Relaxed structures from a DFT study of an As dangling bond (backed by one As, one Ga and one In) near the interface of Al2O3 on As-terminated In0.5Ga0.5As(001)

They can include metastable forms and reference structures, such as a clean host or a free molecule. Learned potentials proposed many of the starting structures, and made any amorphous part.

A reaction's end (Al58As56Ga24H4In24O81), relaxed in r2SCAN:
247
Lattice="11.849 0 0 0 11.7451 0 -0.5169 -0.4714 31.2563" pbc="T T T"
As 0.933 0.738 0.221
As 7.942 2.072 0.24
As 4.133 4.705 0.201
As 8.116 7.737 0.257
As 10.645 4.83 0.402
H 5.243 5.726 0.401
As 0.667 6.497 0.498
As 3.47 9.352 0.633
As 9.599 9.697 0.641
In 11.8 2.751 1.567
In 5.79 8.714 1.561
Ga 2.647 11.464 1.606
Ga 8.518 0 1.749
In 5.717 2.936 1.686
Ga 2.621 5.707 1.904
Ga 9.002 5.934 1.861
In 11.688 8.605 1.89
As 4.103 1.299 3.016
As 10.081 1.381 3.113
As 7.383 4.412 3.115
As 4.181 7.184 3.185
As 7.251 10.168 3.214
As 1.415 4.109 3.301
As 1.393 10.129 3.306
As 10.132 7.279 3.518
Ga 8.686 2.826 4.58
In 5.653 11.66 4.646
Ga 2.845 2.717 4.681
In 5.712 5.713 4.698
Ga 2.805 8.634 4.679
In 11.585 11.614 4.674
In 11.717 5.638 4.782
Ga 8.649 8.746 4.773
As 1.42 1.288 6.133
As 7.321 1.357 6.084
As 4.124 10.145 6.148
As 4.167 4.195 6.17
As 10.02 4.222 6.164
As 1.453 7.179 6.172
As 7.283 7.222 6.168
As 10.037 10.175 6.209
Ga 8.666 -0.093 7.607
In 11.673 2.77 7.604
Ga 2.792 5.693 7.607
Ga 8.669 5.745 7.607
In 11.664 8.65 7.623
Ga 2.758 11.578 7.63
In 5.763 2.764 7.655
In 5.714 8.696 7.654
As 4.14 1.294 9.105
As 10.057 1.325 9.073
As 1.406 4.261 9.073
As 7.326 4.286 9.103
As 4.127 7.168 9.074
As 10.038 7.196 9.089
As 1.406 10.119 9.106
As 7.33 10.178 9.093
Ga 2.775 2.795 10.533
Ga 8.719 2.814 10.524
In 11.621 5.696 10.55
Ga 2.764 8.61 10.547
In 5.75 -0.14 10.614
In 11.649 -0.142 10.554
In 5.698 5.729 10.585
Ga 8.688 8.702 10.559
As 1.381 1.375 11.994
As 7.365 1.401 12.023
As 1.36 7.161 12.009
As 7.301 7.221 12.012
As 4.174 10.04 11.997
As 10.072 10.155 12.047
As 4.119 4.231 12.061
As 10.071 4.2 12.052
Ga 2.787 -0.165 13.306
Ga 8.655 5.706 13.406
Ga 8.757 -0.025 13.483
Ga 2.669 5.663 13.485
In -0.191 8.648 13.513
In -0.169 2.782 13.606
In 5.792 2.836 13.561
In 5.747 8.633 13.603
As 4.134 1.239 14.79
As 1.423 10.245 14.822
As 4.002 7.105 14.938
As 9.965 7.134 14.875
As 7.411 10.268 14.892
As 10.124 1.332 15.148
As 1.385 4.241 15.143
As 7.316 4.415 15.058
Ga 8.78 8.776 16.316
Ga 2.847 8.853 16.275
In 5.622 -0.208 16.371
Ga 2.78 2.515 16.412
Ga 8.696 2.924 16.465
In 11.523 5.78 16.484
In -0.092 -0.238 16.624
In 5.517 5.714 16.582
As 0.751 7.969 17.503
As 6.581 7.97 17.51
H 8.42 0.321 17.735
As 2.12 0.579 17.79
As 7.315 1.361 17.766
As 4.558 3.507 17.759
As 10.637 9.458 17.932
As 4.664 9.597 17.866
As 9.982 4.51 18.243
H 1.076 7.678 18.955
Al 3.006 3.967 19.436
O 9.613 -0.231 19.738
O 1.405 4.68 19.747
O 6.879 5.905 19.821
Al -0.168 3.762 19.858
Al 6.92 7.856 19.904
O 0 1.975 19.963
Al 8.634 5.719 19.969
Al 1.575 1.072 20.081
Al 7.469 1.757 20.191
O 6.944 9.63 20.179
O 4.528 0.373 20.31
O 8.774 7.495 20.397
Al 10.406 1.063 20.497
O 9.137 2.346 20.519
Al 8.338 10.681 20.512
O 3.821 5.178 20.554
Al 5.632 10.839 20.619
O 2.744 2.515 20.65
O 6.105 2.813 20.704
Al 4.503 1.987 20.752
Al 5.476 5.761 20.873
O 7.134 0.18 20.952
Al 2.13 5.858 21.035
O 5.457 7.529 21.083
O 1.148 -0.102 21.286
O 2.637 7.535 21.403
O 11.147 3.882 21.586
O 8.742 4.971 21.6
O 0.387 6.407 21.594
Al 9.853 8.256 21.653
O -0.299 8.91 21.84
O 9.134 9.881 21.875
Al 9.34 3.337 22.014
Al 4.147 8.333 22.005
O 4.74 10.051 22.009
O 10.504 0.751 22.277
O 6.241 5.145 22.403
Al 1.085 7.868 22.386
Al 0.66 10.418 22.37
O 4.418 2.672 22.492
Al 6.183 3.344 22.458
O 1.989 4.779 22.495
O 7.8 2.565 22.643
Al 0.187 5.005 22.624
Al 2.715 3.212 22.735
Al 7.929 5.914 22.917
O 9.297 7.174 22.983
O 1.941 9.411 23.031
Al 9.743 10.861 23.215
Al 11.416 1.855 23.336
O 1.244 2.433 23.303
Al 4.801 10.989 23.573
O 5.896 0.757 23.741
O 10.106 3.012 23.673
O 4.11 7.729 23.71
O 11.417 10.741 23.818
O 8.479 0.033 24.007
Al 7.479 1.49 24.011
O 3.539 0.525 24.11
O 1.241 7.307 24.084
O 7.099 7.077 24.218
O 6.119 3.162 24.308
O -0.401 5.181 24.312
Al 4.641 1.951 24.428
O 8.317 4.867 24.381
O 6.142 10.018 24.364
O 9.067 9.449 24.525
O 3.228 3.307 24.609
Al 8.82 7.727 24.619
Al 2.59 8.576 24.559
Al 5.403 7.194 24.776
O 3.775 9.977 24.844
Al 9.963 4.306 24.899
O -0.029 1.408 25.015
Al 7.724 10.456 24.957
Al 6.686 4.632 25.106
Al 1.531 2.398 25.205
O 5.125 5.489 25.261
Al 0.828 6.085 25.315
Al -0.125 -0.281 25.399
Al 3.027 -0.29 25.666
O 7.903 1.67 25.805
Al 3.612 4.621 25.802
O 2.488 5.907 25.933
O 1.363 10.744 25.931
O 9.579 6.97 25.954
Al 5.327 9.855 25.986
O 0.985 3.696 26.233
O 2.463 1.309 26.278
O 4.947 1.975 26.255
O 5.337 8.097 26.309
O 2.248 8.441 26.318
O 9.866 3.461 26.445
O 10.321 0.037 26.48
Al 9.535 1.669 26.596
O 7.118 10.26 26.593
Al 6.561 2.33 26.764
O 6.825 4.094 26.752
O 0.308 6.709 26.898
O 4.422 11.117 26.874
Al 10.599 7.546 27.238
O 11.155 9.247 27.261
Al 1.149 9.556 27.338
O 3.52 3.859 27.445
Al 3.507 2.039 27.532
Al 2.156 6.982 27.472
Al 1.11 3.661 27.972
Al 5.217 7.62 28.043
Al 10.632 10.819 27.989
O 3.846 6.527 28.244
Al 9.7 3.708 28.301
Al 6.764 4.847 28.347
Al 7.698 10.018 28.258
O 9.387 1.932 28.368
O 6.905 2.023 28.429
O 6.6 6.582 28.418
O 8.414 8.464 28.37
O 0.473 11.129 28.37
O 1.858 2.134 28.612
Al 4.757 11.219 28.641
O 11.361 4.104 28.681
O 1.691 5.297 28.695
O 1.781 8.444 28.658
O 9.056 11.114 28.721
O 8.473 4.912 28.759
O 10.352 6.756 28.831
O 4.711 9.159 28.777
O 4.46 1.34 28.896
Al 3.627 4.892 28.972
O 6.552 11.172 29.009
Al 8.449 6.859 29.094
Al 8.007 0.806 29.207
O 5.431 4.099 29.214
O 2.981 11.038 29.179
Al 1.558 0.461 29.345
Al -0.077 5.732 29.349
Al 3.067 9.275 29.582
Al 5.674 2.356 29.703
H 9.512 9.429 30.469

A reaction's end (Al58As56Ga24H4In24O81), relaxed in r2SCAN:
247
Lattice="11.849 0 0 0 11.7451 0 -0.5169 -0.4714 31.2563" pbc="T T T"
As 0.949 0.746 0.223
As 4.136 4.684 0.198
As 7.951 2.091 0.255
As 8.165 7.723 0.315
As 9.683 9.753 0.347
As 10.673 4.842 0.4
H 5.248 5.705 0.389
As 0.674 6.54 0.529
As 3.513 9.364 0.624
In 11.819 2.757 1.568
In 5.827 8.699 1.558
Ga 2.662 11.459 1.611
In 5.747 2.906 1.692
Ga 8.671 11.59 1.737
In 11.579 8.702 1.834
Ga 2.631 5.715 1.902
Ga 9.02 5.922 1.881
As 4.114 1.292 3.022
As 10.097 1.373 3.1
As 7.399 4.402 3.123
As 4.2 7.183 3.178
As 7.284 10.149 3.215
As 1.433 4.112 3.302
As 1.388 10.11 3.279
As 10.161 7.286 3.514
Ga 8.701 2.81 4.577
In 5.68 11.643 4.63
Ga 2.861 2.716 4.682
In 5.729 5.712 4.697
Ga 2.809 8.632 4.662
In 11.612 11.615 4.662
In 11.737 5.647 4.778
Ga 8.662 8.73 4.77
As 1.435 1.288 6.135
As 7.335 1.346 6.083
As 4.135 10.142 6.136
As 4.183 4.197 6.17
As 10.036 4.221 6.154
As 1.472 7.179 6.174
As 7.298 7.216 6.176
As 10.055 10.173 6.198
Ga 8.686 -0.1 7.601
In 5.779 2.759 7.648
In 11.684 2.772 7.599
Ga 2.808 5.694 7.608
Ga 8.685 5.737 7.604
In 5.723 8.696 7.646
In 11.678 8.652 7.616
Ga 2.774 11.575 7.624
As 4.155 1.292 9.104
As 10.07 1.324 9.072
As 1.419 4.26 9.073
As 7.34 4.28 9.103
As 4.142 7.169 9.078
As 10.053 7.194 9.086
As 1.42 10.117 9.105
As 7.343 10.175 9.089
In 11.661 -0.144 10.549
Ga 2.787 2.793 10.53
Ga 8.731 2.809 10.524
In 11.633 5.696 10.548
Ga 2.776 8.608 10.548
In 5.763 -0.143 10.61
In 5.712 5.725 10.581
Ga 8.7 8.698 10.554
As 1.392 1.373 11.993
As 7.375 1.398 12.026
As 1.371 7.159 12.013
As 7.312 7.218 12.011
As 4.184 10.04 12
As 10.083 10.154 12.046
As 4.129 4.23 12.061
As 10.082 4.2 12.055
Ga 2.794 -0.166 13.307
Ga 8.663 5.705 13.406
Ga 8.767 -0.031 13.481
Ga 2.678 5.66 13.488
In -0.183 8.646 13.512
In -0.159 2.78 13.604
In 5.797 2.832 13.559
In 5.755 8.627 13.601
As 4.138 1.239 14.795
As 1.433 10.242 14.827
As 4.012 7.101 14.945
As 9.973 7.133 14.878
As 7.42 10.261 14.893
As 10.134 1.328 15.148
As 1.394 4.236 15.15
As 7.321 4.412 15.059
Ga 2.852 8.845 16.281
Ga 8.789 8.773 16.32
In 5.626 -0.218 16.364
Ga 2.783 2.509 16.421
Ga 8.701 2.917 16.459
In 11.528 5.775 16.484
In -0.085 -0.244 16.625
In 5.527 5.709 16.588
As 0.758 7.96 17.512
As 6.586 7.967 17.519
H 8.423 0.312 17.73
As 2.123 0.575 17.805
As 7.318 1.353 17.756
As 4.558 3.497 17.778
As 10.647 9.451 17.937
As 4.669 9.596 17.874
As 9.977 4.507 18.244
H 1.077 7.665 18.965
Al 2.994 3.966 19.438
O 9.598 -0.25 19.74
O 1.392 4.673 19.747
O 6.872 5.898 19.83
Al -0.178 3.748 19.855
Al 6.91 7.848 19.912
O -0.008 1.959 19.972
Al 8.629 5.713 19.969
Al 1.569 1.056 20.096
Al 7.463 1.744 20.176
O 6.93 9.619 20.196
O 4.511 0.372 20.321
O 8.763 7.486 20.418
Al 10.394 1.045 20.493
O 9.13 2.332 20.513
Al 8.322 10.671 20.521
O 3.808 5.175 20.562
Al 5.615 10.833 20.618
Al 4.502 1.994 20.733
O 2.729 2.517 20.675
O 6.109 2.81 20.696
O 7.119 0.174 20.949
Al 5.467 5.753 20.879
Al 2.113 5.858 21.034
O 5.444 7.52 21.089
O 1.147 -0.113 21.309
O 2.62 7.533 21.412
O 11.136 3.871 21.582
O 8.743 4.964 21.601
O 0.367 6.407 21.588
Al 9.843 8.253 21.668
O -0.315 8.904 21.869
O 9.12 9.877 21.886
Al 9.332 3.323 22.003
Al 4.134 8.327 22.007
O 4.727 10.045 22.018
O 10.492 0.732 22.273
Al 6.184 3.335 22.449
O 6.243 5.137 22.408
Al 1.069 7.851 22.41
Al 0.646 10.408 22.391
O 4.42 2.674 22.484
O 1.965 4.771 22.489
O 7.797 2.555 22.642
Al 0.165 5.006 22.615
Al 2.704 3.2 22.688
Al 7.935 5.912 22.912
O 9.3 7.171 23.006
O 1.911 9.391 23.064
Al 9.728 10.858 23.227
Al 11.416 1.834 23.325
O 1.241 2.42 23.289
Al 4.785 10.99 23.578
O 5.882 0.757 23.742
O 10.095 2.979 23.66
O 4.1 7.726 23.712
O 11.406 10.757 23.837
O 8.463 0.031 24.026
Al 7.463 1.49 24.016
O 3.527 0.527 24.108
O 1.247 7.247 24.093
O 7.088 7.071 24.213
O 6.127 3.154 24.304
O 11.417 5.17 24.302
Al 4.629 1.959 24.417
O 8.33 4.869 24.379
O 6.124 10.034 24.393
O 9.052 9.453 24.522
O 3.222 3.318 24.592
Al 8.795 7.733 24.631
Al 2.573 8.549 24.572
Al 5.391 7.181 24.767
Al 9.958 4.261 24.878
O 3.751 9.974 24.853
O -0.032 1.436 25.024
Al 7.711 10.451 24.976
Al 6.691 4.635 25.082
Al 1.532 2.43 25.18
O 5.13 5.478 25.247
Al 0.862 5.983 25.323
Al -0.127 -0.254 25.411
Al 3.01 -0.275 25.663
O 7.885 1.658 25.821
Al 3.623 4.62 25.796
O 2.536 5.936 25.943
Al 5.281 9.838 25.992
O 1.352 10.765 25.953
O 9.474 7.061 26.051
O 0.999 3.786 26.176
O 2.451 1.339 26.262
O 4.929 2.011 26.252
O 5.309 8.079 26.299
O 2.219 8.454 26.327
O 9.863 3.45 26.441
O 10.316 0.042 26.486
Al 9.517 1.664 26.606
O 7.118 10.157 26.618
O 6.837 4.111 26.73
Al 6.546 2.351 26.765
O 0.314 6.678 26.869
O 4.423 11.149 26.86
Al 10.652 7.518 27.227
O 11.134 9.24 27.309
O 3.486 3.879 27.448
Al 1.14 9.575 27.361
Al 3.487 2.066 27.527
Al 2.161 6.992 27.479
Al 1.127 3.713 27.941
Al 5.226 7.625 28.039
Al 10.617 10.837 28.008
Al 9.713 3.711 28.303
Al 6.764 4.868 28.314
O 3.866 6.537 28.262
Al 7.61 10.133 28.294
O 9.396 1.946 28.379
O 6.902 2.078 28.431
O 6.679 6.632 28.357
O 0.457 11.147 28.374
O 1.828 2.16 28.581
Al 4.722 11.289 28.631
O 11.37 4.131 28.65
O 1.689 5.336 28.693
O 1.789 8.456 28.665
O 8.393 8.591 28.736
O 4.729 9.177 28.746
O 9.014 11.162 28.69
O 8.464 4.887 28.773
O 10.325 6.766 28.828
O 4.444 1.393 28.894
Al 3.628 4.907 28.99
O 6.494 11.26 29.012
Al 8.019 0.894 29.24
O 5.426 4.151 29.187
Al 8.454 6.752 29.194
O 2.968 11.058 29.153
Al 1.541 0.488 29.344
Al -0.087 5.729 29.405
H 8.882 8.925 29.589
Al 3.086 9.291 29.578
Al 5.672 2.404 29.723

A reaction's end (Al58As56Ga24H4In24O81), relaxed in HSE06:
247
Lattice="11.849 0 0 0 11.7451 0 -0.5169 -0.4714 31.2563" pbc="T T T"
As 0.931 0.736 0.222
As 7.949 2.075 0.237
As 4.152 4.715 0.199
As 8.121 7.745 0.27
As 10.658 4.831 0.395
H 5.253 5.744 0.393
As 0.665 6.498 0.491
As 3.462 9.338 0.636
As 9.599 9.693 0.648
In 11.811 2.756 1.562
In 5.792 8.726 1.556
Ga 2.656 11.468 1.599
Ga 8.526 0.006 1.747
In 5.718 2.94 1.68
Ga 2.627 5.718 1.892
Ga 9.009 5.931 1.856
In 11.694 8.607 1.882
As 4.114 1.303 3.012
As 10.093 1.388 3.107
As 7.385 4.41 3.106
As 4.193 7.192 3.176
As 7.253 10.175 3.206
As 1.418 4.12 3.292
As 1.395 10.132 3.297
As 10.144 7.281 3.509
Ga 8.694 2.83 4.577
In 5.661 11.665 4.643
Ga 2.849 2.724 4.675
In 5.72 5.718 4.687
Ga 2.812 8.639 4.673
In 11.593 11.618 4.665
In 11.725 5.645 4.777
Ga 8.656 8.749 4.766
As 1.419 1.294 6.127
As 7.323 1.363 6.081
As 4.133 10.153 6.143
As 4.177 4.205 6.161
As 10.031 4.23 6.159
As 1.454 7.187 6.169
As 7.285 7.227 6.161
As 10.047 10.181 6.201
Ga 8.673 -0.087 7.604
In 5.768 2.774 7.648
In 11.678 2.777 7.6
Ga 2.798 5.701 7.604
Ga 8.677 5.753 7.603
In 5.721 8.702 7.647
In 11.669 8.659 7.618
Ga 2.764 11.588 7.627
As 4.15 1.305 9.102
As 10.067 1.333 9.071
As 1.406 4.269 9.07
As 7.326 4.294 9.1
As 4.137 7.178 9.071
As 10.048 7.205 9.087
As 1.405 10.128 9.103
As 7.331 10.184 9.088
Ga 2.78 2.806 10.533
Ga 8.722 2.821 10.522
In 11.627 5.706 10.547
Ga 2.768 8.62 10.545
In 5.755 -0.132 10.608
In 11.653 -0.133 10.554
In 5.702 5.738 10.582
Ga 8.693 8.71 10.559
As 1.38 1.385 11.994
As 7.362 1.408 12.023
As 10.078 4.211 12.049
As 1.36 7.171 12.009
As 7.299 7.23 12.011
As 4.183 10.052 11.995
As 10.079 10.164 12.048
As 4.127 4.242 12.062
Ga 2.793 -0.152 13.305
Ga 8.654 5.713 13.405
Ga 8.759 -0.018 13.485
Ga 2.673 5.674 13.488
In -0.188 8.656 13.513
In -0.169 2.794 13.604
In 5.793 2.842 13.56
In 5.748 8.643 13.601
As 4.137 1.253 14.796
As 1.426 10.252 14.819
As 4.01 7.121 14.941
As 9.97 7.143 14.874
As 7.401 10.275 14.895
As 10.128 1.345 15.147
As 1.378 4.255 15.144
As 7.312 4.423 15.059
Ga 8.78 8.785 16.31
Ga 2.848 8.866 16.281
In 5.62 -0.195 16.373
Ga 2.775 2.533 16.414
Ga 8.699 2.936 16.471
In 11.521 5.794 16.487
In -0.083 -0.224 16.609
In 5.514 5.723 16.581
As 0.738 7.988 17.493
As 6.574 7.979 17.51
H 8.426 0.328 17.733
As 2.129 0.578 17.785
As 7.318 1.365 17.765
As 4.567 3.512 17.759
As 10.64 9.479 17.91
As 4.677 9.605 17.865
As 9.991 4.512 18.247
H 1.059 7.695 18.944
Al 3.012 3.955 19.447
O 9.601 -0.228 19.744
O 1.412 4.667 19.757
O 6.882 5.908 19.829
Al -0.162 3.752 19.868
Al 6.917 7.852 19.907
O -0.003 1.966 19.966
Al 8.636 5.72 19.977
Al 1.569 1.055 20.082
Al 7.468 1.747 20.193
O 6.943 9.623 20.19
O 4.521 0.358 20.319
O 8.777 7.494 20.399
Al 10.402 1.059 20.505
O 9.134 2.344 20.524
Al 8.332 10.679 20.515
O 3.826 5.17 20.562
Al 5.628 10.828 20.623
O 2.75 2.501 20.66
O 6.101 2.796 20.711
Al 4.504 1.968 20.764
O 7.125 0.172 20.948
Al 5.479 5.755 20.878
Al 2.137 5.844 21.047
O 5.454 7.521 21.088
O 1.127 -0.12 21.279
O 2.638 7.524 21.408
O 11.152 3.871 21.593
O 8.747 4.965 21.604
O 0.398 6.388 21.603
Al 9.838 8.254 21.663
O -0.31 8.888 21.848
O 9.136 9.884 21.876
Al 9.34 3.33 22.018
Al 4.145 8.325 22.011
O 4.737 10.042 22.016
O 10.5 0.75 22.282
O 6.246 5.131 22.404
Al 1.085 7.854 22.387
Al 0.642 10.402 22.367
O 4.421 2.659 22.499
Al 6.184 3.331 22.462
O 1.998 4.765 22.501
O 7.8 2.556 22.648
Al 0.199 4.987 22.633
Al 2.72 3.199 22.733
Al 7.927 5.897 22.922
O 9.269 7.174 22.985
O 1.927 9.401 23.028
Al 9.732 10.856 23.224
Al 11.421 1.852 23.331
O 1.246 2.431 23.3
Al 4.795 10.981 23.581
O 10.11 3.006 23.673
O 4.105 7.726 23.716
O 5.896 0.75 23.753
O 11.406 10.732 23.82
O 8.47 0.027 24.017
Al 7.474 1.488 24.018
O 3.543 0.516 24.117
O 1.24 7.299 24.085
O 7.086 7.044 24.241
O 6.123 3.155 24.312
O -0.397 5.173 24.319
Al 4.64 1.943 24.435
O 8.322 4.857 24.384
O 6.129 10.009 24.372
O 9.042 9.441 24.518
O 3.228 3.296 24.609
Al 8.802 7.719 24.623
Al 2.58 8.571 24.556
Al 5.387 7.182 24.785
O 3.765 9.97 24.847
Al 9.966 4.293 24.899
O -0.015 1.398 25.001
Al 7.708 10.451 24.957
Al 6.68 4.64 25.098
Al 1.538 2.389 25.201
O 5.107 5.476 25.259
Al 0.823 6.091 25.321
Al -0.124 -0.282 25.397
Al 3.026 -0.296 25.669
O 7.901 1.669 25.809
Al 3.596 4.609 25.804
O 2.478 5.9 25.939
O 1.36 10.741 25.935
O 9.58 6.984 25.954
Al 5.318 9.843 25.99
O 0.996 3.68 26.233
O 2.466 1.301 26.277
O 4.944 1.977 26.258
O 5.326 8.086 26.315
O 2.23 8.435 26.311
O 9.865 3.454 26.447
O 10.334 0.051 26.485
Al 9.525 1.67 26.606
O 7.109 10.246 26.592
O 6.82 4.104 26.746
Al 6.557 2.341 26.756
O 0.304 6.708 26.906
O 4.418 11.109 26.874
Al 10.594 7.549 27.243
O 11.151 9.249 27.266
Al 1.142 9.552 27.338
O 3.512 3.853 27.447
Al 3.504 2.034 27.532
Al 2.153 6.983 27.47
Al 1.117 3.654 27.97
Al 5.21 7.614 28.049
Al 10.635 10.824 27.987
O 3.837 6.524 28.247
Al 9.697 3.709 28.304
Al 6.761 4.848 28.345
Al 7.695 10.016 28.254
O 9.379 1.935 28.372
O 6.903 2.023 28.418
O 6.592 6.581 28.43
O 8.406 8.464 28.38
O 0.475 11.121 28.375
O 1.86 2.126 28.611
Al 4.757 11.217 28.637
O 11.362 4.099 28.672
O 1.689 5.285 28.699
O 1.788 8.446 28.651
O 9.053 11.116 28.707
O 8.467 4.913 28.756
O 10.346 6.753 28.829
O 4.711 9.155 28.779
O 4.46 1.335 28.893
Al 3.619 4.888 28.969
O 6.552 11.171 29.005
Al 8.444 6.861 29.101
Al 7.999 0.805 29.199
O 5.43 4.095 29.209
O 2.988 11.037 29.187
Al 1.561 0.455 29.347
Al -0.081 5.726 29.339
Al 3.069 9.274 29.582
Al 5.675 2.353 29.69
H 9.499 9.433 30.475

A reaction's end (Al58As56Ga24H4In24O81), relaxed in HSE06:
247
Lattice="11.849 0 0 0 11.7451 0 -0.5169 -0.4714 31.2563" pbc="T T T"
As 0.94 0.742 0.221
As 7.956 2.103 0.249
As 4.15 4.695 0.194
As 8.173 7.739 0.326
As 10.674 4.839 0.395
H 5.258 5.72 0.387
As 9.686 9.752 0.355
As 0.66 6.535 0.525
As 3.501 9.348 0.627
In 5.825 8.706 1.55
In 11.821 2.757 1.564
Ga 2.662 11.46 1.603
In 5.741 2.9 1.68
Ga 8.676 11.587 1.741
In 11.578 8.696 1.833
Ga 2.63 5.721 1.889
Ga 9.016 5.915 1.876
As 4.117 1.291 3.017
As 10.1 1.376 3.096
As 7.389 4.393 3.112
As 4.204 7.187 3.167
As 7.276 10.149 3.209
As 1.427 4.118 3.291
As 1.383 10.109 3.27
As 10.162 7.279 3.508
Ga 8.697 2.809 4.573
In 5.677 11.642 4.628
Ga 2.855 2.716 4.675
In 5.725 5.711 4.684
Ga 2.806 8.631 4.655
In 11.61 11.612 4.654
In 11.735 5.645 4.774
Ga 8.659 8.726 4.763
As 1.425 1.286 6.129
As 7.327 1.345 6.079
As 4.135 10.141 6.131
As 4.183 4.198 6.161
As 10.037 4.221 6.15
As 1.465 7.179 6.169
As 7.289 7.212 6.168
As 10.056 10.171 6.19
Ga 8.683 -0.102 7.597
In 5.774 2.761 7.642
In 11.681 2.77 7.595
Ga 2.805 5.694 7.604
Ga 8.683 5.737 7.601
In 5.721 8.693 7.639
In 11.674 8.653 7.61
Ga 2.771 11.576 7.621
As 4.156 1.294 9.1
As 10.072 1.323 9.07
As 1.411 4.259 9.07
As 7.332 4.279 9.1
As 4.143 7.17 9.075
As 10.055 7.195 9.083
As 1.412 10.117 9.102
As 7.336 10.172 9.084
In 11.659 -0.143 10.549
Ga 2.784 2.795 10.53
Ga 8.728 2.808 10.522
In 11.632 5.698 10.545
Ga 2.773 8.611 10.545
In 5.762 -0.143 10.603
In 5.709 5.726 10.578
Ga 8.698 8.698 10.553
As 1.385 1.374 11.994
As 7.367 1.396 12.026
As 1.365 7.16 12.013
As 7.305 7.22 12.01
As 4.188 10.044 11.997
As 10.084 10.155 12.047
As 4.131 4.233 12.062
As 10.083 4.202 12.051
Ga 2.796 -0.161 13.306
Ga 8.659 5.705 13.404
Ga 8.764 -0.03 13.484
Ga 2.679 5.664 13.49
In -0.184 8.649 13.512
In -0.163 2.784 13.601
In 5.795 2.832 13.558
In 5.753 8.631 13.598
As 4.139 1.245 14.801
As 1.432 10.243 14.825
As 4.016 7.111 14.948
As 9.974 7.135 14.877
As 7.408 10.261 14.896
As 10.135 1.334 15.148
As 1.384 4.242 15.149
As 7.314 4.414 15.059
Ga 8.788 8.778 16.314
Ga 2.852 8.855 16.287
In 5.624 -0.21 16.367
Ga 2.776 2.52 16.421
Ga 8.703 2.926 16.463
In 11.526 5.785 16.485
In -0.079 -0.235 16.613
In 5.523 5.714 16.585
As 0.743 7.978 17.499
As 6.578 7.973 17.519
H 8.427 0.321 17.73
As 2.131 0.569 17.799
As 7.319 1.357 17.757
As 4.566 3.499 17.774
As 10.646 9.469 17.919
As 4.682 9.601 17.873
As 9.989 4.509 18.247
H 1.065 7.682 18.95
Al 3.006 3.957 19.449
O 9.592 -0.238 19.744
O 1.406 4.665 19.758
O 6.88 5.904 19.839
Al -0.167 3.744 19.864
Al 6.912 7.848 19.914
O -0.006 1.956 19.974
Al 8.636 5.719 19.976
Al 1.567 1.046 20.095
Al 7.466 1.74 20.179
O 6.935 9.617 20.204
O 4.51 0.36 20.331
O 8.77 7.49 20.419
Al 10.395 1.048 20.501
O 9.131 2.334 20.519
Al 8.323 10.674 20.521
O 3.82 5.17 20.57
Al 5.616 10.826 20.621
O 2.742 2.507 20.682
O 6.108 2.797 20.706
Al 4.506 1.977 20.75
O 7.116 0.17 20.944
Al 5.476 5.752 20.885
Al 2.127 5.848 21.046
O 5.448 7.516 21.097
O 1.128 -0.123 21.302
O 2.628 7.527 21.415
O 11.147 3.865 21.59
O 8.753 4.963 21.604
O 0.386 6.392 21.598
Al 9.832 8.257 21.677
O -0.32 8.888 21.871
O 9.126 9.886 21.886
Al 9.338 3.321 22.009
Al 4.138 8.325 22.013
O 4.732 10.042 22.026
O 10.493 0.735 22.28
O 6.253 5.128 22.41
Al 1.075 7.846 22.403
Al 0.632 10.399 22.386
O 4.427 2.665 22.495
Al 6.189 3.326 22.456
O 1.982 4.764 22.498
O 7.802 2.552 22.649
Al 0.184 4.992 22.624
Al 2.714 3.193 22.695
Al 7.939 5.898 22.917
O 9.274 7.177 23.008
O 1.907 9.39 23.054
Al 9.722 10.862 23.233
Al 11.426 1.837 23.321
O 1.248 2.424 23.289
Al 4.786 10.988 23.586
O 10.106 2.98 23.661
O 4.098 7.73 23.717
O 5.888 0.756 23.756
O 11.397 10.747 23.838
O 8.46 0.03 24.037
Al 7.465 1.493 24.025
O 3.537 0.523 24.116
O 1.249 7.257 24.089
O 7.078 7.036 24.24
O 6.135 3.154 24.31
O 11.43 5.167 24.31
Al 4.633 1.956 24.427
O 8.341 4.863 24.381
O 6.115 10.029 24.401
O 9.03 9.448 24.518
O 3.225 3.309 24.595
Al 8.78 7.73 24.636
Al 2.568 8.556 24.568
Al 5.377 7.174 24.778
Al 9.968 4.255 24.882
O 3.746 9.973 24.857
O -0.014 1.423 25.008
Al 7.699 10.451 24.975
Al 6.689 4.653 25.073
Al 1.541 2.418 25.182
O 5.111 5.47 25.245
Al 0.857 6.014 25.321
Al -0.123 -0.256 25.407
Al 3.014 -0.277 25.668
O 7.888 1.665 25.824
Al 3.607 4.612 25.799
O 2.521 5.928 25.946
O 9.479 7.077 26.05
Al 5.277 9.833 25.998
O 1.353 10.762 25.953
O 1.008 3.756 26.188
O 2.459 1.331 26.267
O 4.931 2.017 26.256
O 5.306 8.075 26.306
O 2.208 8.448 26.32
O 9.867 3.449 26.445
O 10.332 0.059 26.491
Al 9.515 1.67 26.616
O 7.112 10.157 26.617
O 6.835 4.129 26.723
Al 6.548 2.37 26.754
O 0.309 6.686 26.873
O 4.422 11.143 26.862
Al 10.649 7.527 27.23
O 11.134 9.247 27.314
Al 1.139 9.573 27.359
Al 3.488 2.065 27.531
O 3.481 3.878 27.452
Al 2.16 6.992 27.48
Al 1.137 3.708 27.943
Al 5.223 7.624 28.045
Al 10.626 10.846 28.007
Al 9.716 3.714 28.31
Al 6.766 4.873 28.312
O 3.864 6.535 28.261
Al 7.61 10.139 28.288
O 9.396 1.952 28.384
O 6.907 2.083 28.417
O 6.676 6.634 28.37
O 0.465 11.143 28.377
O 1.837 2.155 28.586
O -0.474 4.13 28.648
Al 4.726 11.293 28.63
O 1.689 5.336 28.692
O 1.8 8.462 28.657
O 8.39 8.597 28.736
O 9.015 11.167 28.678
O 8.463 4.891 28.77
O 10.321 6.767 28.825
O 4.734 9.175 28.751
O 4.451 1.394 28.892
Al 3.629 4.906 28.988
O 6.497 11.265 29.009
Al 8.016 0.897 29.234
O 5.43 4.151 29.182
Al 8.452 6.753 29.203
O 2.98 11.061 29.164
Al 1.548 0.486 29.348
Al -0.088 5.729 29.396
H 8.876 8.925 29.574
Al 3.092 9.294 29.578
Al 5.682 2.407 29.709
